Relaxed structures: Al0.8125Ga0.1875N/Al0.0625Ga0.9375N on GaN(0001)

Each layer is strained to the substrate's lattice, and an alloy is one quasirandom cell.

A superlattice of the two layers (Al21Ga27N48), relaxed in r2SCAN:
96
Lattice="6.364 0 0 -3.182 5.5114 0 0 0 30.3674" pbc="T T T"
N 4.812 0.941 0.631
N 3.218 3.695 0.637
N 1.552 0.899 0.652
N -0.036 3.65 0.653
Al 0.001 1.838 1.238
Ga 3.182 1.836 1.231
Al -1.589 4.594 1.232
Ga 1.589 4.593 1.232
N 0 1.837 3.137
N -1.59 4.593 3.133
N 3.183 1.837 3.186
N 1.591 4.594 3.19
Al 1.588 0.916 3.714
Al 4.777 0.922 3.726
Al -0.005 3.672 3.717
Al 3.188 3.676 3.724
N 1.591 0.918 5.603
N 4.774 0.921 5.614
N -0.003 3.673 5.61
N 3.185 3.673 5.612
Al 0.002 1.835 6.171
Al 3.18 1.836 6.178
Al -1.592 4.596 6.171
Al 1.592 4.593 6.169
N 0.003 1.798 8.055
N 3.179 1.836 8.078
N -1.624 4.615 8.056
N 1.624 4.611 8.06
Al 1.589 0.917 8.647
Al 4.775 0.921 8.635
Al 3.185 3.676 8.638
Ga -0.002 3.673 8.653
N 1.557 0.898 10.547
N 4.809 0.94 10.526
N 3.219 3.695 10.53
N -0.034 3.655 10.606
Al 0.002 1.831 11.149
Ga 3.183 1.836 11.146
Al -1.594 4.598 11.154
Ga 1.598 4.599 11.155
N 0 1.833 13.046
N 3.183 1.835 13.105
N -1.592 4.596 13.054
N 1.592 4.596 13.111
Al 1.584 0.918 13.635
Al 4.781 0.924 13.646
Al -0.005 3.668 13.629
Al 3.188 3.677 13.637
N 1.554 0.938 15.53
N 4.811 0.941 15.537
N -0.002 3.632 15.527
N 3.185 3.675 15.519
Al 0.001 1.838 16.147
Ga 3.181 1.836 16.147
Ga 1.589 4.592 16.145
Ga -1.588 4.594 16.151
N 0.001 1.838 18.05
N 3.181 1.837 18.105
N -1.59 4.593 18.107
N 1.59 4.592 18.103
Ga 1.585 0.923 18.72
Ga 4.779 0.922 18.718
Ga 0.001 3.667 18.72
Ga 3.182 3.674 18.728
N 1.589 0.92 20.682
N 4.775 0.92 20.68
N 0 3.672 20.682
N 3.182 3.674 20.689
Ga -0.001 1.837 21.312
Ga 3.182 1.835 21.31
Ga -1.59 4.593 21.31
Ga 1.589 4.594 21.31
N -0.001 1.836 23.268
N 3.182 1.834 23.273
N -1.589 4.594 23.273
N 1.588 4.594 23.273
Ga 1.588 0.92 23.902
Ga 4.775 0.919 23.904
Ga 0 3.671 23.902
Ga 3.181 3.674 23.893
N 1.555 0.939 25.866
N 4.807 0.938 25.871
N 0 3.633 25.867
N 3.181 3.674 25.85
Al 0 1.837 26.466
Ga 3.18 1.834 26.475
Ga -1.589 4.594 26.469
Ga 1.588 4.592 26.474
N 0.002 1.838 28.367
N 3.179 1.835 28.435
N -1.589 4.594 28.425
N 1.587 4.591 28.435
Ga 1.58 0.92 29.049
Ga 4.783 0.924 29.039
Ga -0.004 3.664 29.048
Ga 3.185 3.676 29.049

A superlattice of the two layers (Al22Ga26N48), relaxed in r2SCAN:
96
Lattice="6.364 0 0 -3.182 5.5114 0 0 0 30.3674" pbc="T T T"
N -0.001 1.837 0.675
N 3.182 1.836 0.668
N -1.591 4.593 0.671
N 1.59 4.593 0.672
Al 1.593 0.919 1.225
Al 4.77 0.918 1.226
Al 0 3.675 1.229
Al 3.181 3.672 1.224
N 1.593 0.92 3.114
N 4.77 0.919 3.119
N 0 3.674 3.122
N 3.181 3.671 3.117
Al 0.001 1.834 3.679
Al 3.18 1.836 3.689
Al -1.594 4.595 3.679
Al 1.592 4.593 3.682
N 0.002 1.797 5.567
N 3.179 1.836 5.59
N -1.625 4.614 5.567
N 1.623 4.611 5.574
Al 1.588 0.917 6.16
Al 4.775 0.92 6.151
Ga -0.004 3.672 6.166
Al 3.184 3.675 6.151
N 4.81 0.94 8.043
N 3.219 3.695 8.043
N 1.556 0.898 8.063
N -0.035 3.654 8.122
Al 0.002 1.831 8.669
Ga 3.183 1.837 8.66
Al -1.595 4.598 8.669
Ga 1.598 4.597 8.669
N 0.001 1.833 10.57
N 3.183 1.838 10.62
N -1.594 4.595 10.569
N 1.595 4.595 10.626
Al -0.005 3.671 11.147
Al 1.587 0.916 11.153
Al 4.779 0.922 11.162
Al 3.188 3.677 11.162
N 1.589 0.917 13.046
N -0.003 3.673 13.042
N 4.776 0.921 13.051
N 3.186 3.675 13.051
Al 0.001 1.838 13.614
Al 3.182 1.837 13.609
Al -1.59 4.593 13.614
Al 1.591 4.592 13.606
N 0.001 1.838 15.504
N 3.182 1.837 15.502
N -1.59 4.593 15.504
N 1.591 4.592 15.5
Ga 1.592 0.919 16.143
Ga 4.773 0.918 16.14
Ga 0.001 3.675 16.143
Ga 3.182 3.674 16.141
N 1.592 0.918 18.104
N 4.772 0.918 18.102
N 0 3.675 18.104
N 3.182 3.674 18.106
Ga 0 1.837 18.728
Ga 3.182 1.836 18.732
Ga -1.59 4.593 18.733
Ga 1.59 4.594 18.733
N 0 1.837 20.688
N 3.182 1.834 20.697
N -1.589 4.594 20.697
N 1.589 4.594 20.697
Ga 1.588 0.92 21.326
Ga 4.776 0.92 21.327
Ga 0 3.671 21.326
Ga 3.182 3.674 21.317
N 1.555 0.939 23.295
N 4.808 0.939 23.295
N 0 3.633 23.295
N 3.182 3.674 23.275
Al 0 1.837 23.898
Ga 3.182 1.835 23.899
Ga -1.59 4.594 23.899
Ga 1.589 4.594 23.899
N 0 1.837 25.803
N 3.182 1.837 25.86
N -1.591 4.593 25.86
N 1.59 4.593 25.86
Ga 1.584 0.922 26.475
Ga 4.779 0.922 26.475
Ga 0 3.667 26.475
Ga 3.182 3.674 26.483
N 1.588 0.92 28.439
N 4.775 0.92 28.439
N 0 3.671 28.439
N 3.181 3.674 28.445
Ga -0.001 1.837 29.076
Ga 3.182 1.836 29.068
Ga -1.591 4.593 29.07
Ga 1.59 4.593 29.07
